Relaxed structures from a DFT study of interstitial O near the interface of amorphous Al2O3 on amorphous InGaZn4O7

They can include metastable forms and reference structures, such as a clean host or a free molecule. Learned potentials proposed many of the starting structures, and made any amorphous part.

A periodic cell (Al52Ga11In11O156Zn44), relaxed in r2SCAN:
274
Lattice="11 0 0 0 11 0 0 0 25.5228" pbc="T T T"
O 2.174 0.327 0.007
Al 3.614 1.365 0.056
Zn 3.566 4.394 0.05
Zn 0.552 1.329 0.23
O 5.513 3.872 0.166
O 8.569 7.767 0.211
Al 10.677 4.584 0.363
Zn 2.254 6.964 0.365
Zn 5.075 8.649 0.397
Ga 6.637 0.512 0.52
Zn 10.523 7.909 0.471
O 6.992 9.74 0.604
In 7.564 5.823 0.662
O 3.192 8.838 0.797
Zn 8.618 2.304 1.433
O 2.99 5.604 1.443
O 6.005 7.202 1.43
O 3.95 1.878 1.715
O 10.416 1.554 1.853
O 6.875 1.371 2.128
O 7.76 3.987 2.062
O 0.86 7.604 2.102
In 7.739 8.45 2.145
O 10.844 4.478 2.154
In 5.699 3.199 2.279
Zn 4.46 6.52 2.389
Zn 1.351 5.705 2.586
O 8.682 6.598 2.584
Zn 2.351 8.894 2.642
Zn 10.726 10.893 2.821
O 9.537 9.365 2.968
O 1.673 10.678 3.041
Ga 3.046 0.951 3.06
Zn 0.333 2.778 3.176
O 4.871 4.88 3.329
Zn 10.476 7.681 3.546
In 8.943 4.814 3.647
O 3.791 7.907 3.626
O 6.946 9.585 3.67
O 2.159 2.433 3.812
O 4.407 10.981 3.819
Zn 6.315 0.621 3.853
O 5.484 2.511 4.39
O 1.951 5.46 4.449
Zn 5.251 8.962 4.45
Ga 8.649 10.018 4.615
O 10.201 3.363 4.716
In 3.429 3.843 4.676
O 10.287 0.164 4.808
Zn 5.739 5.758 4.84
O 0.925 8.368 4.853
O 9.957 6.298 5.05
Zn 2.607 7.294 5.083
O 7.563 5.015 5.28
Zn 1.014 10.311 5.259
O 7.671 0.444 5.359
O 6.359 7.389 5.574
Zn 4.316 0.55 5.69
In 0.383 4.821 5.758
O 8.928 8.639 5.804
Zn 9.446 1.583 5.914
Ga 8.133 6.861 5.92
O 4.652 4.665 6.1
O 2.465 0.256 6.169
In 6.462 3.243 6.179
O 5.053 9.767 6.214
In 10.757 7.941 6.614
O 1.854 3.585 6.656
O 3.281 7.722 6.832
Zn 6.65 10.8 6.911
O 5.416 1.466 7.04
Zn 1.546 1.657 7.015
O 8.218 2.477 7.138
Zn 5.381 8.158 7.251
O 0.595 6.161 7.436
O 0.797 9.52 7.42
Zn 2.874 9.607 7.381
O 10.732 1.493 7.586
O 8.759 6.891 7.736
Zn 4.696 5.12 7.983
O 6.264 4.038 8.209
Zn 2.37 6.792 8.224
O 6.769 9.601 8.415
Zn 9.727 2.874 8.534
Ga 1.998 3.836 8.519
O 5.611 6.757 8.538
Zn 4.256 1.187 8.572
Zn 0.077 10.846 8.62
Zn 7.013 2.347 8.78
O 2.585 2.119 8.884
Zn 7.316 5.623 8.85
Zn 10.261 5.723 8.947
O 3.871 10.301 8.917
O 3.134 5.125 9.132
In 8.364 8.506 9.162
O 8.809 4.472 9.333
O 0.417 4.005 9.409
O 9.543 10.142 9.67
O 2.365 7.732 9.845
O 5.71 1.389 9.925
O 8.582 2.042 10.056
Zn 5.709 10.225 10.061
O 10.438 7.153 10.244
O 1.182 10.967 10.242
O 7.54 7.07 10.422
Zn 5.535 7.277 10.396
In 2.859 9.607 10.677
Ga 8.583 0.372 10.8
In 2.158 1.695 10.969
Ga 1.084 7.264 11.046
Ga 8.439 3.676 11.094
Zn 3.478 5.108 11.215
O 4.778 8.841 11.24
O 6.615 3.903 11.323
O 7.208 10.337 11.312
Ga 5.424 2.472 11.375
Zn 0.429 4.393 11.369
Zn 10.802 9.984 11.396
O 3.721 3.185 11.512
Zn 8.989 6.945 11.734
O 3.495 0.309 11.803
O 9.626 4.93 11.824
O 4.946 6.138 11.939
O 1.712 5.771 12.032
O 1.205 8.812 12.035
O 9.791 0.424 12.173
O 0.736 2.654 12.154
O 9.412 8.653 12.634
Zn 6.479 5.296 12.75
O 8.455 2.635 12.866
Zn 4.746 7.846 12.974
Zn 7.749 9.585 13.003
O 5.644 1.61 13.106
Ga 10.185 1.982 13.124
Al 4.131 0.524 13.404
O 8.015 6.226 13.573
Zn 0.02 8.583 13.677
Zn 9.681 5.275 13.774
O 3.018 7.529 13.865
Zn 4.303 3.261 14.026
Al 2.01 6.068 14.008
Ga 7.112 2.41 14.096
Zn 1.579 2.668 14.124
O 6.365 8.341 14.066
O 2.712 4.417 14.207
O 0.224 6.665 14.203
O 3.201 1.652 14.278
O 6.176 4.06 14.3
O 4.235 9.976 14.326
O 0.196 1.238 14.42
O 10.523 3.712 14.373
O 7.213 10.653 14.583
O 1.242 9.616 14.831
Al 7.58 7.305 14.93
Al 2.865 8.912 14.935
Al 5.803 9.759 15.235
Al 0.362 10.983 15.554
O 7.799 1.885 15.752
O 9.067 7.791 15.809
Al 8.126 0.175 15.968
Al 5.884 4.782 16.014
O 4.317 5.677 15.987
O 1.82 6.01 15.966
Al 0.187 6.716 16.031
O 9.706 10.401 15.952
O 4.585 3.24 16.128
Al 10.771 3.746 16.089
Al 2.954 4.427 16.125
O 6.726 6.398 16.131
O 1.498 3.232 16.242
O 5.322 0.155 16.549
O 10.151 5.393 16.575
O 3.186 8.408 16.585
O 6.405 8.909 16.682
O 7.404 4.16 16.926
Al 9.722 8.936 16.957
O 0.898 0.522 17.063
Al 4.837 1.785 17.085
O 0.335 8.188 17.067
O 9.833 2.884 17.241
Al 3.5 6.487 17.388
Al 1.621 1.983 17.523
Al 7.941 2.529 17.507
Al 8.624 5.281 17.524
O 7.72 0.034 17.719
Al 6.428 7.42 17.729
Al 1.928 8.658 17.834
O 3.292 1.539 17.935
O 3.043 4.725 17.915
Al 6.073 10.232 17.971
O 6.156 2.36 18.192
O 5.03 6.529 18.409
O 7.828 6.547 18.415
O 2.426 7.197 18.63
O 9.468 9.449 18.648
O 2.252 10.045 18.84
O 1.085 2.932 18.912
O 8.776 1.899 19.09
Al 10.192 3.058 19.109
O 9.147 4.545 19.117
O 5.943 8.798 19.054
Al 8.912 0.144 19.219
O 5.108 0.14 19.33
Al 3.35 0.359 19.256
Al 2.487 4.184 19.465
Al 5.718 3.112 19.711
O 3.925 3.122 20.093
O 6.427 4.72 20.056
O 1.117 5.289 20.079
Al 8.105 5.619 20.111
Al 5.159 5.963 20.078
O 0.743 8.442 20.137
Al 10.021 8.62 20.078
O 10.678 0.222 20.27
O 9.638 6.923 20.326
Al 2.027 6.964 20.341
Al 1.226 10.151 20.43
O 3.546 5.598 20.64
O 8.196 7.471 20.551
Al 5.02 8.67 20.569
O 7.763 10.797 20.568
O 2.462 0.443 20.799
Al 6.113 0.361 20.878
O 10.542 3.005 20.943
O 3.286 8.364 20.991
O 5.889 2.088 21.141
O 5.782 7.179 21.226
Al 0.579 4.335 21.433
Al 10.748 1.408 21.678
O 9.554 9.187 21.696
O 5.29 10.004 21.668
Al 4.222 2.652 21.847
O 8.492 5.53 21.982
O 2.208 3.749 22.055
O 1.818 6.648 22.148
Al 8.972 7.313 22.216
Al 8.407 10.489 22.248
O 0.962 10.074 22.374
O 9.236 1.127 22.534
Al 3.279 5.347 22.523
Al 2.351 0.332 22.6
O 3.959 1.164 22.784
O 4.713 4.098 22.812
Al 2.953 8.087 22.762
O 1.06 1.621 22.949
O 6.834 0.339 22.993
O 10.832 4.759 22.998
Al 5.94 7.239 23.121
O 7.614 7.914 23.107
O 4.181 6.843 23.198
Al 8.986 4.569 23.337
O 10.414 7.472 23.28
O 7.561 3.39 23.389
Al 10.616 9.3 23.389
Al 5.06 10.579 23.399
O 3.25 9.861 23.508
Al 7.9 1.67 23.558
Al 0.81 6.355 23.671
Al 1.621 3.278 23.791
O 8.956 9.951 23.916
Al 6.037 4.212 24.001
O 2.275 5.098 24.101
O 5.727 8.896 24.113
O 6.516 5.875 24.216
O 1.915 7.878 24.236
Al 7.699 8.902 24.602
O 3.007 2.745 24.767
Al 2.111 9.579 25.03
O 5.044 0.432 25.095
O 0.39 3.156 25.142
O 9.076 4.743 25.122
O 0.287 9.546 25.104
O 8.011 1.486 25.284
O 0.341 6.148 25.443

A periodic cell (Al52Ga11In11O156Zn44, charge +1, net moment 1 μB), relaxed in r2SCAN:
274
Lattice="11 0 0 0 11 0 0 0 25.5228" pbc="T T T"
Al 3.624 1.351 0.071
Zn 3.564 4.392 0.07
Zn 0.561 1.333 0.197
O 5.514 3.883 0.18
O 8.545 7.766 0.17
Al 10.674 4.584 0.345
Zn 2.228 6.968 0.376
Zn 10.505 7.902 0.441
Zn 5.08 8.646 0.445
Ga 6.637 0.529 0.521
O 6.998 9.758 0.614
In 7.562 5.826 0.701
O 3.192 8.836 0.799
Zn 8.625 2.318 1.424
O 2.99 5.607 1.443
O 6.018 7.214 1.475
O 3.96 1.876 1.722
O 10.431 1.563 1.827
O 6.885 1.383 2.131
O 7.762 3.995 2.076
O 10.852 4.475 2.135
O 0.866 7.597 2.077
In 7.754 8.464 2.145
In 5.703 3.2 2.291
Zn 4.456 6.519 2.399
Zn 1.353 5.698 2.587
O 8.713 6.61 2.566
Zn 2.347 8.896 2.641
Zn 10.729 10.909 2.81
O 9.55 9.372 2.968
O 1.68 10.685 3.049
Ga 3.058 0.952 3.071
Zn 0.346 2.782 3.163
O 4.877 4.88 3.337
Zn 10.492 7.686 3.525
In 8.958 4.825 3.645
O 3.798 7.918 3.623
O 6.964 9.589 3.681
Zn 6.34 0.616 3.848
O 2.169 2.438 3.814
O 4.426 10.977 3.813
O 5.48 2.503 4.405
O 1.958 5.465 4.447
Zn 5.252 8.98 4.444
Ga 8.67 10.022 4.623
O 10.218 3.374 4.708
In 3.436 3.849 4.681
O 10.305 0.172 4.803
Zn 5.75 5.769 4.841
O 0.949 8.381 4.825
O 9.968 6.315 5.045
Zn 2.623 7.294 5.076
Zn 1.052 10.333 5.226
O 7.576 5.023 5.274
O 7.689 0.449 5.363
O 6.379 7.399 5.572
Zn 4.354 0.59 5.675
In 0.391 4.832 5.756
O 8.946 8.652 5.829
Zn 9.461 1.593 5.906
Ga 8.152 6.868 5.921
O 4.666 4.671 6.102
O 2.497 0.286 6.151
In 6.48 3.256 6.177
O 5.046 9.776 6.22
In 10.795 7.962 6.587
O 1.865 3.601 6.66
O 3.303 7.717 6.822
Zn 6.664 10.795 6.905
Zn 1.56 1.672 6.997
O 5.452 1.472 7.051
O 8.243 2.496 7.133
Zn 5.404 8.152 7.238
Zn 2.936 9.625 7.332
O 0.605 6.179 7.433
O 0.846 9.528 7.404
O 10.753 1.506 7.583
O 8.756 6.87 7.742
Zn 4.71 5.125 7.981
O 6.276 4.04 8.214
Zn 2.385 6.808 8.215
O 6.796 9.597 8.408
Zn 9.742 2.883 8.529
Ga 2.006 3.852 8.518
O 5.624 6.76 8.539
Zn 4.271 1.2 8.563
Zn 0.099 10.846 8.587
Zn 7.028 2.341 8.763
Zn 7.328 5.622 8.842
O 2.614 2.147 8.9
Zn 10.263 5.735 8.93
O 3.897 10.312 8.905
O 3.147 5.136 9.138
In 8.386 8.495 9.153
O 8.823 4.472 9.347
O 0.429 4.024 9.415
O 9.577 10.131 9.665
O 2.371 7.734 9.846
O 5.728 1.389 9.923
Zn 5.721 10.22 10.037
O 8.602 2.038 10.056
O 10.425 7.16 10.248
O 1.209 10.992 10.215
O 7.549 7.072 10.429
Zn 5.553 7.281 10.392
In 2.875 9.617 10.645
Ga 8.591 0.358 10.768
In 2.18 1.717 10.967
Ga 1.079 7.266 11.028
Ga 8.451 3.678 11.09
Zn 3.489 5.123 11.189
O 4.78 8.845 11.228
O 6.631 3.9 11.334
O 7.223 10.32 11.29
Ga 5.451 2.464 11.37
Zn 0.42 4.395 11.371
Zn 10.865 10.044 11.36
O 3.754 3.202 11.572
Zn 8.985 6.944 11.741
O 3.492 0.313 11.797
O 9.621 4.942 11.846
O 4.955 6.139 11.941
O 1.709 5.78 12.034
O 1.184 8.817 12.016
O 0.721 2.642 12.143
O 9.764 0.368 12.185
Zn 6.483 5.289 12.751
O 9.347 8.554 12.8
O 8.465 2.621 12.866
Zn 4.728 7.852 12.947
Zn 7.769 9.636 12.995
O 5.652 1.596 13.107
Ga 10.18 1.947 13.104
Al 4.116 0.54 13.398
O 7.997 6.196 13.642
Zn 0.042 8.569 13.655
Zn 9.691 5.278 13.789
Zn 4.288 3.284 13.917
O 3.02 7.534 13.863
Al 2.026 6.069 13.976
Ga 7.12 2.392 14.094
Zn 1.548 2.681 14.125
O 6.315 8.351 14.075
O 2.721 4.433 14.21
O 3.187 1.684 14.257
O 6.185 4.04 14.3
O 0.254 6.659 14.262
O 4.216 10.003 14.33
O 0.165 1.225 14.423
O 10.549 3.719 14.382
O 7.222 10.646 14.596
O 1.242 9.609 14.796
Al 7.519 7.344 14.905
Al 2.861 8.924 14.923
Al 5.779 9.787 15.229
Al 0.338 10.944 15.525
O 7.829 1.894 15.763
O 9.688 10.317 15.924
Al 8.138 0.176 15.978
Al 5.878 4.718 16.014
O 4.362 5.67 15.988
O 1.894 6.001 16.023
O 4.607 3.229 16.113
Al 10.765 3.753 16.102
Al 3.007 4.389 16.118
Al 0.271 6.663 16.082
O 8.886 7.65 16.086
O 1.515 3.234 16.224
O 6.794 6.353 16.177
O 5.369 0.174 16.525
O 10.112 5.406 16.557
O 3.157 8.413 16.575
O 6.296 8.892 16.676
O 7.488 4.221 16.948
O 0.918 0.47 17.022
O 0.315 8.18 17.037
Al 9.7 8.915 17.01
Al 4.882 1.784 17.069
Al 8.366 5.78 17.092
O 9.925 2.789 17.241
Al 3.417 6.489 17.325
Al 1.689 1.923 17.427
Al 8.022 2.596 17.493
O 7.747 10.97 17.719
Al 6.329 7.508 17.804
Al 1.904 8.662 17.82
O 3.336 1.476 17.88
O 3.09 4.688 17.919
Al 6.08 10.262 17.966
O 6.202 2.369 18.161
O 4.91 6.641 18.392
O 7.691 6.58 18.538
O 2.328 7.163 18.588
O 9.477 9.415 18.69
O 2.219 10.025 18.849
O 1.201 2.81 18.869
O 9.596 4.54 19.042
O 8.801 1.89 19.069
Al 10.388 2.793 19.081
O 6.017 8.843 19.076
Al 8.912 0.12 19.243
O 5.102 0.139 19.333
Al 3.336 0.346 19.255
Al 2.489 4.118 19.453
Al 5.707 3.076 19.686
O 6.276 4.711 20.006
O 1.094 5.219 20.047
Al 5.024 5.922 19.985
O 3.912 3.048 20.099
O 8.791 4.473 20.095
Al 9.973 8.528 20.117
O 10.673 0.237 20.233
O 0.701 8.386 20.175
Al 7.723 5.971 20.321
Al 1.978 6.909 20.307
Al 1.18 10.132 20.416
O 9.124 7.106 20.508
O 3.474 5.547 20.615
Al 5.085 8.618 20.559
O 7.756 10.796 20.577
O 2.449 0.409 20.794
Al 6.106 0.336 20.89
O 10.674 2.885 20.905
O 3.356 8.288 20.935
O 5.977 7.062 21.049
O 5.923 2.074 21.127
Al 0.55 4.304 21.426
Al 10.784 1.337 21.726
O 9.548 9.236 21.703
O 5.327 9.938 21.678
Al 4.285 2.622 21.847
O 2.17 3.753 22.069
O 1.812 6.644 22.124
O 8.197 5.722 22.197
Al 8.991 7.375 22.265
Al 8.383 10.485 22.272
O 0.927 10.113 22.355
O 9.235 1.128 22.539
Al 3.263 5.315 22.504
Al 2.372 0.316 22.589
Al 2.978 8.061 22.718
O 3.992 1.132 22.757
O 4.709 4.087 22.81
O 10.71 4.837 22.904
O 6.826 0.338 23.001
O 1.096 1.593 22.994
O 7.57 8.087 22.989
O 4.24 6.827 23.056
Al 5.984 7.232 23.139
Al 8.909 4.639 23.35
O 10.428 7.521 23.302
O 7.534 3.409 23.387
Al 10.613 9.343 23.404
Al 5.065 10.553 23.407
O 3.249 9.842 23.469
Al 7.895 1.69 23.551
Al 0.808 6.365 23.65
Al 1.668 3.246 23.794
O 8.966 9.979 23.95
Al 6.022 4.239 24.018
O 2.274 5.098 24.088
O 1.964 7.857 24.213
O 5.708 8.866 24.154
O 6.479 5.916 24.282
Al 7.682 8.939 24.603
O 3.047 2.738 24.769
Al 2.132 9.564 25.018
O 5.043 0.415 25.096
O 0.399 3.171 25.102
O 9.059 4.746 25.136
O 0.314 9.534 25.098
O 8 1.508 25.278
O 0.333 6.148 25.414
O 2.186 0.318 25.516

A periodic cell (Al52Ga11In11O156Zn44, charge +2), relaxed in r2SCAN:
274
Lattice="11 0 0 0 11 0 0 0 25.5228" pbc="T T T"
O 2.201 0.295 0.061
Al 3.637 1.33 0.101
Zn 3.607 4.388 0.097
Zn 0.582 1.34 0.177
O 5.566 3.921 0.196
O 8.553 7.739 0.174
Zn 2.25 6.924 0.327
Al 10.674 4.591 0.355
Zn 10.512 7.899 0.44
Zn 5.084 8.623 0.403
Ga 6.649 0.491 0.514
O 6.979 9.712 0.596
In 7.554 5.797 0.682
O 3.195 8.801 0.775
Zn 8.637 2.289 1.418
O 6.016 7.191 1.45
O 2.995 5.604 1.454
O 3.993 1.86 1.746
O 10.447 1.554 1.825
O 6.897 1.352 2.122
O 7.785 3.97 2.076
O 0.857 7.602 2.079
In 7.752 8.448 2.137
O 10.847 4.489 2.15
In 5.733 3.186 2.296
Zn 4.467 6.51 2.398
Zn 1.354 5.711 2.586
O 8.698 6.603 2.581
Zn 2.357 8.878 2.615
Zn 10.732 10.9 2.796
O 9.551 9.366 2.97
Ga 3.062 0.943 3.077
O 1.688 10.665 3.068
Zn 0.342 2.782 3.16
O 4.884 4.865 3.342
Zn 10.489 7.674 3.525
In 8.961 4.816 3.644
O 3.805 7.91 3.624
O 6.972 9.591 3.682
Zn 6.345 0.605 3.845
O 2.168 2.429 3.817
O 4.426 10.97 3.838
O 5.521 2.48 4.399
Zn 5.262 8.966 4.435
O 1.959 5.474 4.454
Ga 8.683 10.012 4.621
O 10.216 3.364 4.72
In 3.424 3.855 4.667
O 10.31 0.168 4.802
Zn 5.748 5.762 4.846
O 0.953 8.376 4.841
O 9.963 6.316 5.053
Zn 2.631 7.305 5.084
Zn 1.075 10.334 5.18
O 7.573 5.018 5.277
O 7.709 0.446 5.376
O 6.366 7.393 5.591
Zn 4.347 0.576 5.693
In 0.388 4.833 5.757
O 8.934 8.651 5.844
Zn 9.459 1.578 5.915
Ga 8.147 6.86 5.924
O 4.667 4.643 6.1
O 2.489 0.274 6.165
In 6.482 3.247 6.162
O 5.074 9.774 6.208
In 10.789 7.969 6.589
O 1.855 3.598 6.666
O 3.323 7.737 6.84
Zn 6.671 10.797 6.909
Zn 1.548 1.671 6.989
O 5.444 1.465 7.063
O 8.228 2.48 7.148
Zn 5.396 8.174 7.256
O 0.604 6.186 7.433
O 0.833 9.516 7.442
Zn 2.873 9.626 7.372
O 10.736 1.508 7.575
O 8.736 6.857 7.749
Zn 4.699 5.106 7.974
O 6.286 4.047 8.206
Zn 2.38 6.803 8.215
O 6.741 9.551 8.396
Zn 9.747 2.889 8.546
Ga 1.996 3.845 8.526
O 5.616 6.744 8.524
Zn 4.252 1.207 8.578
Zn 0.088 10.855 8.597
Zn 7.018 2.347 8.774
O 2.586 2.134 8.91
Zn 7.324 5.619 8.855
Zn 10.259 5.742 8.929
O 3.878 10.313 8.913
O 3.144 5.131 9.132
In 8.367 8.481 9.154
O 0.416 4.03 9.418
O 8.818 4.476 9.356
O 9.541 10.134 9.631
O 2.359 7.733 9.843
O 5.721 1.398 9.928
Zn 5.683 10.216 10.042
O 8.594 2.046 10.061
O 10.406 7.168 10.246
O 1.165 10.996 10.243
O 7.525 7.056 10.423
Zn 5.524 7.271 10.384
Ga 8.559 0.353 10.732
In 2.838 9.621 10.659
In 2.151 1.72 10.992
Ga 1.064 7.264 11.025
Ga 8.44 3.681 11.109
Zn 3.466 5.127 11.203
O 4.755 8.839 11.212
O 6.617 3.903 11.321
O 7.204 10.296 11.256
Ga 5.433 2.468 11.385
Zn 0.4 4.404 11.381
Zn 10.803 9.995 11.357
O 3.732 3.207 11.557
Zn 8.965 6.95 11.747
O 3.492 0.32 11.783
O 9.602 4.95 11.86
O 4.938 6.152 11.937
O 1.689 5.784 12.038
O 1.175 8.816 12.012
O 0.663 2.642 12.143
O 9.699 0.335 12.176
Zn 6.472 5.296 12.736
O 9.364 8.593 12.751
O 8.462 2.642 12.893
Zn 4.717 7.872 12.947
Zn 7.797 9.697 12.994
O 5.629 1.615 13.128
Ga 10.146 1.896 13.077
Al 4.077 0.567 13.401
O 7.986 6.234 13.619
Zn 0.043 8.575 13.664
Zn 9.659 5.267 13.808
Zn 4.262 3.29 13.921
O 3.01 7.553 13.865
Al 2.009 6.088 13.996
O 6.319 8.426 14.032
Ga 7.118 2.403 14.137
O 3.113 1.714 14.213
Zn 1.473 2.738 14.156
O 2.703 4.452 14.213
O 6.172 4.058 14.275
O 0.239 6.684 14.286
O 4.201 10.038 14.337
O 0.113 1.246 14.43
O 10.567 3.794 14.487
O 7.238 10.717 14.591
O 1.238 9.637 14.792
Al 7.487 7.394 14.866
Al 2.856 8.944 14.929
Al 5.782 9.853 15.209
Al 0.324 10.963 15.527
O 7.865 1.947 15.813
O 9.675 10.335 15.93
Al 8.136 0.225 16.007
Al 5.868 4.754 15.979
O 4.34 5.685 15.983
O 1.881 6.008 16.039
O 4.61 3.247 16.09
Al 3.003 4.397 16.117
O 6.736 6.421 16.129
Al 0.268 6.687 16.105
O 8.863 7.661 16.056
Al 10.774 3.825 16.211
O 1.517 3.257 16.259
O 5.394 0.234 16.507
O 3.151 8.419 16.576
O 6.257 8.931 16.649
O 10.109 5.472 16.682
O 7.492 4.297 16.855
O 0.909 0.5 17.02
Al 8.325 5.886 17.013
O 0.308 8.213 17.037
Al 9.68 8.925 16.998
Al 4.925 1.835 17.078
Al 3.406 6.484 17.337
Al 1.723 1.929 17.422
O 9.956 2.874 17.377
Al 8.073 2.729 17.55
O 7.733 10.937 17.727
Al 6.268 7.548 17.774
Al 1.907 8.677 17.818
O 3.37 1.496 17.86
O 3.093 4.685 17.92
Al 6.055 10.288 17.952
O 6.24 2.451 18.163
O 4.905 6.623 18.396
O 7.67 6.67 18.488
O 2.318 7.173 18.594
O 9.46 9.393 18.682
O 2.248 10.057 18.826
O 1.27 2.735 18.924
O 5.925 8.866 19.048
O 8.789 1.856 19.1
Al 8.872 0.087 19.231
Al 10.474 2.556 19.186
O 5.118 0.203 19.321
Al 3.353 0.393 19.253
O 8.716 4.529 19.272
Al 2.533 4.085 19.453
Al 5.745 3.099 19.708
O 9.941 4.34 19.697
O 6.331 4.741 20.016
Al 5.065 5.949 20.007
O 10.671 0.264 20.136
O 3.951 3.049 20.101
O 1.169 5.179 20.073
Al 9.996 8.512 20.088
Al 7.841 5.888 20.207
O 0.727 8.423 20.187
Al 2.018 6.916 20.32
Al 1.173 10.177 20.341
O 9.213 7.04 20.439
O 3.514 5.548 20.631
Al 5.048 8.642 20.56
O 7.73 10.762 20.572
O 2.446 0.419 20.797
Al 6.104 0.358 20.888
O 10.79 2.715 21.027
O 3.33 8.289 20.953
O 5.953 2.096 21.145
O 5.926 7.118 21.088
Al 0.569 4.236 21.438
O 9.515 9.197 21.663
O 5.285 9.974 21.658
Al 10.861 1.135 21.848
Al 4.296 2.633 21.858
O 8.275 5.611 22.048
O 2.215 3.731 22.096
O 1.821 6.621 22.125
Al 9.009 7.315 22.2
O 0.761 10.316 22.312
Al 8.352 10.443 22.255
O 9.246 1.053 22.549
Al 3.277 5.301 22.517
Al 2.393 0.344 22.596
Al 2.986 8.034 22.731
O 4.015 1.136 22.757
O 4.732 4.083 22.821
O 10.736 4.813 22.906
O 6.819 0.325 22.99
O 7.6 7.993 22.979
O 1.156 1.598 23.115
O 4.233 6.807 23.095
Al 5.983 7.204 23.08
Al 8.922 4.613 23.328
O 10.432 7.506 23.258
O 7.56 3.374 23.385
Al 10.57 9.332 23.39
O 3.188 9.852 23.444
Al 5.069 10.562 23.393
Al 7.915 1.652 23.547
Al 0.798 6.346 23.634
Al 1.708 3.255 23.838
O 8.929 9.932 23.931
Al 6.054 4.218 24.01
O 2.293 5.098 24.11
O 5.714 8.854 24.1
O 6.538 5.89 24.213
O 1.942 7.861 24.197
Al 7.673 8.874 24.582
O 3.092 2.736 24.809
Al 2.118 9.56 25.023
O 5.045 0.389 25.097
O 0.434 3.191 25.142
O 9.068 4.74 25.118
O 0.3 9.538 25.066
O 8.013 1.47 25.275
O 0.334 6.152 25.406
